Relaxed structures from a DFT study of cyclo[C(CCH)CHCHCHCH] adsorbed on Al/Ir-terminated IrAl(110)

They can include metastable forms and reference structures, such as a clean host or a free molecule. Learned potentials proposed many of the starting structures, and made any amorphous part.

A slab (Al32C7H5Ir32), relaxed in rev-vdW-DF2 with the first 32 atoms held:
76
Lattice="10.4141 0 0 -3.4714 9.8185 0 0 0 22.5" pbc="T T F"
Ir 0.868 1.227 6
Al 3.471 1.227 6
Ir 6.075 1.227 6
Al 8.678 1.227 6
Al 0 3.682 6
Ir 2.603 3.682 6
Al 5.207 3.682 6
Ir 7.81 3.682 6
Ir -0.868 6.136 6
Al 1.736 6.136 6
Ir 4.339 6.136 6
Al 6.943 6.136 6
Al -1.736 8.591 6
Ir 0.868 8.591 6
Al 3.471 8.591 6
Ir 6.075 8.591 6
Al 0 0 8.126
Ir 2.603 0 8.126
Al 5.207 0 8.126
Ir 7.81 0 8.126
Ir -0.868 2.455 8.126
Al 1.736 2.455 8.126
Ir 4.339 2.455 8.126
Al 6.943 2.455 8.126
Al -1.736 4.909 8.126
Ir 0.868 4.909 8.126
Al 3.471 4.909 8.126
Ir 6.075 4.909 8.126
Ir -2.603 7.364 8.126
Al 0 7.364 8.126
Ir 2.603 7.364 8.126
Al 5.207 7.364 8.126
Ir 0.833 1.244 10.221
Ir 6.076 1.226 10.203
Ir 7.818 3.65 10.197
Ir 2.554 3.72 10.239
Al 5.186 3.675 10.239
Ir -0.847 6.125 10.227
Ir 4.334 6.146 10.198
Ir 0.868 8.6 10.192
Ir 6.101 8.577 10.229
Al 3.469 1.241 10.266
Al 8.671 1.208 10.311
Al -0.01 3.674 10.268
Al 6.931 6.143 10.29
Al 1.75 6.168 10.283
Al -1.736 8.595 10.272
Al 3.481 8.602 10.254
Ir 2.612 0.012 12.265
Ir 4.333 2.487 12.274
Ir 5.998 4.86 12.256
Al 8.498 4.863 12.33
Ir 2.635 7.427 12.282
Ir 4.303 9.789 12.297
Ir -0.815 2.519 12.402
Ir 0.792 4.939 12.357
Ir -2.606 7.394 12.351
Al 10.381 0.002 12.485
Al 1.79 2.415 12.464
Al 6.924 2.416 12.508
Al 3.452 4.953 12.476
Al 5.216 7.352 12.545
Al 0.07 7.483 12.477
Al 5.194 0.047 12.571
C -0.47 5.636 13.86
C -1.6 6.429 13.928
C -0.59 3.158 14.545
C 0.109 4.493 14.521
H -2.089 6.489 14.911
H 8.808 3.141 14.957
C 0.393 2.265 15.139
C 1.417 4.312 15.056
H 2.141 5.113 15.198
H 0.19 1.221 15.379
C 1.574 2.948 15.416
H 2.487 2.509 15.813

A slab (Al32C7H5Ir32), relaxed in rev-vdW-DF2 with the first 32 atoms held:
76
Lattice="10.4141 0 0 -3.4714 9.8185 0 0 0 22.5" pbc="T T F"
Ir 0.868 1.227 6
Al 3.471 1.227 6
Ir 6.075 1.227 6
Al 8.678 1.227 6
Al 0 3.682 6
Ir 2.603 3.682 6
Al 5.207 3.682 6
Ir 7.81 3.682 6
Ir -0.868 6.136 6
Al 1.736 6.136 6
Ir 4.339 6.136 6
Al 6.943 6.136 6
Al -1.736 8.591 6
Ir 0.868 8.591 6
Al 3.471 8.591 6
Ir 6.075 8.591 6
Al 0 0 8.126
Ir 2.603 0 8.126
Al 5.207 0 8.126
Ir 7.81 0 8.126
Ir -0.868 2.455 8.126
Al 1.736 2.455 8.126
Ir 4.339 2.455 8.126
Al 6.943 2.455 8.126
Al -1.736 4.909 8.126
Ir 0.868 4.909 8.126
Al 3.471 4.909 8.126
Ir 6.075 4.909 8.126
Ir -2.603 7.364 8.126
Al 0 7.364 8.126
Ir 2.603 7.364 8.126
Al 5.207 7.364 8.126
Ir 0.872 1.228 10.197
Ir 6.097 1.216 10.194
Al 8.698 1.262 10.239
Ir 2.594 3.684 10.191
Ir 7.78 3.703 10.212
Ir 4.34 6.111 10.234
Ir -0.898 6.176 10.247
Ir 0.894 8.562 10.25
Ir 6.096 8.598 10.211
Al 3.465 1.218 10.262
Al 5.195 3.647 10.274
Al 0.004 3.692 10.267
Al 1.732 6.141 10.312
Al 6.953 6.137 10.287
Al -1.73 8.6 10.316
Al 3.46 8.579 10.277
Ir 2.586 0.032 12.309
Ir 7.762 0.005 12.328
Ir 4.294 2.422 12.276
Ir -0.864 2.468 12.268
Ir 0.859 4.907 12.303
Al 5.248 7.357 12.251
Al -0.005 0.044 12.438
Al -1.684 4.865 12.422
Al 3.417 4.851 12.399
Ir 6.113 4.861 12.38
Al 5.12 0.053 12.486
Al 6.92 2.411 12.454
Ir 7.753 7.308 12.483
Al 0.002 7.386 12.523
Ir 2.642 7.459 12.497
Al 1.72 2.464 12.603
C 3.61 8.914 14.036
C 4.05 7.591 14.111
C 5.402 5.47 14.368
C 6.81 5.164 14.472
C 5.226 6.94 14.461
C 6.597 7.529 14.548
C 7.565 6.459 14.553
H 4.646 4.813 14.807
H 3.103 9.383 14.889
H 7.183 4.281 14.993
H 6.795 8.511 14.974
H -1.919 6.52 15.121

A slab (Al32C7H5Ir32), relaxed in rev-vdW-DF2 with the first 32 atoms held:
76
Lattice="10.4141 0 0 -3.4714 9.8185 0 0 0 22.5" pbc="T T F"
Ir 0.868 1.227 6
Al 3.471 1.227 6
Ir 6.075 1.227 6
Al 8.678 1.227 6
Al 0 3.682 6
Ir 2.603 3.682 6
Al 5.207 3.682 6
Ir 7.81 3.682 6
Ir -0.868 6.136 6
Al 1.736 6.136 6
Ir 4.339 6.136 6
Al 6.943 6.136 6
Al -1.736 8.591 6
Ir 0.868 8.591 6
Al 3.471 8.591 6
Ir 6.075 8.591 6
Al 0 0 8.126
Ir 2.603 0 8.126
Al 5.207 0 8.126
Ir 7.81 0 8.126
Ir -0.868 2.455 8.126
Al 1.736 2.455 8.126
Ir 4.339 2.455 8.126
Al 6.943 2.455 8.126
Al -1.736 4.909 8.126
Ir 0.868 4.909 8.126
Al 3.471 4.909 8.126
Ir 6.075 4.909 8.126
Ir -2.603 7.364 8.126
Al 0 7.364 8.126
Ir 2.603 7.364 8.126
Al 5.207 7.364 8.126
Ir 0.904 1.213 10.249
Ir 6.07 1.236 10.191
Ir 2.555 3.698 10.247
Ir 7.81 3.679 10.198
Ir -0.868 6.114 10.211
Al 6.916 6.107 10.239
Ir 4.309 6.159 10.212
Ir 0.892 8.6 10.234
Ir 6.092 8.576 10.194
Al 3.465 1.23 10.311
Al 8.684 1.237 10.262
Al -0.007 3.674 10.316
Al 5.199 3.676 10.266
Al 1.738 6.128 10.287
Al -1.729 8.606 10.275
Al 3.5 8.615 10.274
Ir 7.827 0.054 12.276
Ir 4.339 2.466 12.302
Ir 9.51 2.461 12.309
Ir 6.063 4.902 12.269
Al 0.02 7.328 12.251
Ir 7.792 7.408 12.325
Al 5.244 0.072 12.398
Al 3.529 4.877 12.423
Al 8.634 4.9 12.438
Ir 2.661 7.345 12.381
Al 10.335 0.065 12.487
Al 1.715 2.447 12.522
Ir 0.902 4.984 12.484
Al 5.241 7.4 12.454
Ir -0.943 9.752 12.496
Al 6.929 2.467 12.603
C -1.999 8.363 14.033
C -0.605 8.383 14.108
C 1.846 7.816 14.368
C 2.604 6.59 14.475
C 0.401 7.492 14.461
C 1.635 5.447 14.556
C 0.305 6.003 14.551
H 2.215 8.748 14.804
H -2.608 8.686 14.888
H -0.558 5.49 14.973
H 3.561 6.534 14.996
H 1.888 4.55 15.124

A slab (Al32C7H5Ir32), relaxed in rev-vdW-DF2 with the first 32 atoms held:
76
Lattice="10.4141 0 0 -3.4714 9.8185 0 0 0 22.5" pbc="T T F"
Ir 0.868 1.227 6
Al 3.471 1.227 6
Ir 6.075 1.227 6
Al 8.678 1.227 6
Al 0 3.682 6
Ir 2.603 3.682 6
Al 5.207 3.682 6
Ir 7.81 3.682 6
Ir -0.868 6.136 6
Al 1.736 6.136 6
Ir 4.339 6.136 6
Al 6.943 6.136 6
Al -1.736 8.591 6
Ir 0.868 8.591 6
Al 3.471 8.591 6
Ir 6.075 8.591 6
Al 0 0 8.126
Ir 2.603 0 8.126
Al 5.207 0 8.126
Ir 7.81 0 8.126
Ir -0.868 2.455 8.126
Al 1.736 2.455 8.126
Ir 4.339 2.455 8.126
Al 6.943 2.455 8.126
Al -1.736 4.909 8.126
Ir 0.868 4.909 8.126
Al 3.471 4.909 8.126
Ir 6.075 4.909 8.126
Ir -2.603 7.364 8.126
Al 0 7.364 8.126
Ir 2.603 7.364 8.126
Al 5.207 7.364 8.126
Ir 0.868 1.218 10.192
Ir 6.049 1.241 10.229
Ir 2.583 3.693 10.227
Ir 7.816 3.672 10.198
Ir -0.819 6.098 10.239
Al 6.963 6.143 10.239
Ir 4.331 6.169 10.197
Ir 0.903 8.574 10.221
Ir 6.074 8.592 10.203
Al 3.472 1.223 10.272
Al 8.669 1.217 10.254
Al -0.015 3.65 10.283
Al 5.218 3.675 10.29
Al 1.746 6.144 10.268
Al -1.733 8.577 10.266
Al 3.479 8.61 10.311
Ir 7.847 0.029 12.297
Ir 9.515 2.391 12.283
Al 3.653 4.956 12.33
Ir 6.152 4.958 12.257
Ir 7.816 7.33 12.273
Ir -0.876 9.807 12.265
Ir 4.342 2.424 12.351
Ir 0.944 4.879 12.357
Ir 2.55 7.298 12.402
Al 1.665 2.336 12.477
Al 6.933 2.466 12.545
Al -1.717 4.865 12.475
Al -0.054 7.404 12.465
Al 5.226 7.402 12.509
Al 1.769 9.817 12.484
Al 6.956 9.771 12.571
C 3.337 3.389 13.928
C 2.207 4.182 13.86
C 1.625 5.325 14.519
C 2.319 6.662 14.544
H 3.825 3.329 14.911
C 0.313 5.504 15.046
H 3.334 6.685 14.961
C 1.33 7.554 15.131
H -0.408 4.7 15.188
C 0.149 6.868 15.402
H 1.528 8.598 15.368
H -0.767 7.305 15.792

A slab (Al32C7H5Ir32), relaxed in rev-vdW-DF2 with the first 32 atoms held:
76
Lattice="10.4141 0 0 -3.4714 9.8185 0 0 0 22.5" pbc="T T F"
Ir 0.868 1.227 6
Al 3.471 1.227 6
Ir 6.075 1.227 6
Al 8.678 1.227 6
Al 0 3.682 6
Ir 2.603 3.682 6
Al 5.207 3.682 6
Ir 7.81 3.682 6
Ir -0.868 6.136 6
Al 1.736 6.136 6
Ir 4.339 6.136 6
Al 6.943 6.136 6
Al -1.736 8.591 6
Ir 0.868 8.591 6
Al 3.471 8.591 6
Ir 6.075 8.591 6
Al 0 0 8.126
Ir 2.603 0 8.126
Al 5.207 0 8.126
Ir 7.81 0 8.126
Ir -0.868 2.455 8.126
Al 1.736 2.455 8.126
Ir 4.339 2.455 8.126
Al 6.943 2.455 8.126
Al -1.736 4.909 8.126
Ir 0.868 4.909 8.126
Al 3.471 4.909 8.126
Ir 6.075 4.909 8.126
Ir -2.603 7.364 8.126
Al 0 7.364 8.126
Ir 2.603 7.364 8.126
Al 5.207 7.364 8.126
Ir 0.865 1.233 10.186
Ir 6.045 1.236 10.246
Al 0.01 3.698 10.236
Ir 2.625 3.668 10.217
Ir 7.788 3.697 10.203
Ir -0.873 6.141 10.195
Ir 4.341 6.131 10.242
Al -1.754 8.583 10.234
Ir 0.883 8.579 10.208
Ir 6.066 8.601 10.206
Al 3.438 1.228 10.276
Al 8.692 1.228 10.27
Al 5.196 3.686 10.308
Al 1.742 6.144 10.31
Al 6.933 6.141 10.323
Al 3.484 8.586 10.283
Ir -0.82 2.524 12.242
Ir -0.949 9.758 12.25
Al 5.045 0.029 12.339
Ir 0.833 4.902 12.285
Ir -2.571 7.403 12.296
Ir 4.421 9.768 12.313
Al 7.045 2.42 12.351
Ir 4.228 2.519 12.419
Ir 6.022 4.826 12.43
Ir 2.729 7.463 12.42
Al 1.7 2.432 12.513
Al -1.75 4.964 12.473
Al 3.383 4.99 12.453
Al 0.021 7.338 12.496
Al 5.297 7.322 12.531
Al 10.399 0.034 12.562
C 6.608 0.168 13.952
C 2.417 8.8 14.042
C 6.223 1.486 14.502
C 4.793 1.874 14.496
C 4.716 3.302 14.542
C 6.085 3.868 14.525
C 6.97 2.674 14.582
H 8.054 2.718 14.699
H 4.014 1.199 14.852
H 1.744 8.591 14.889
H 3.877 3.854 14.968
H 6.299 4.726 15.169
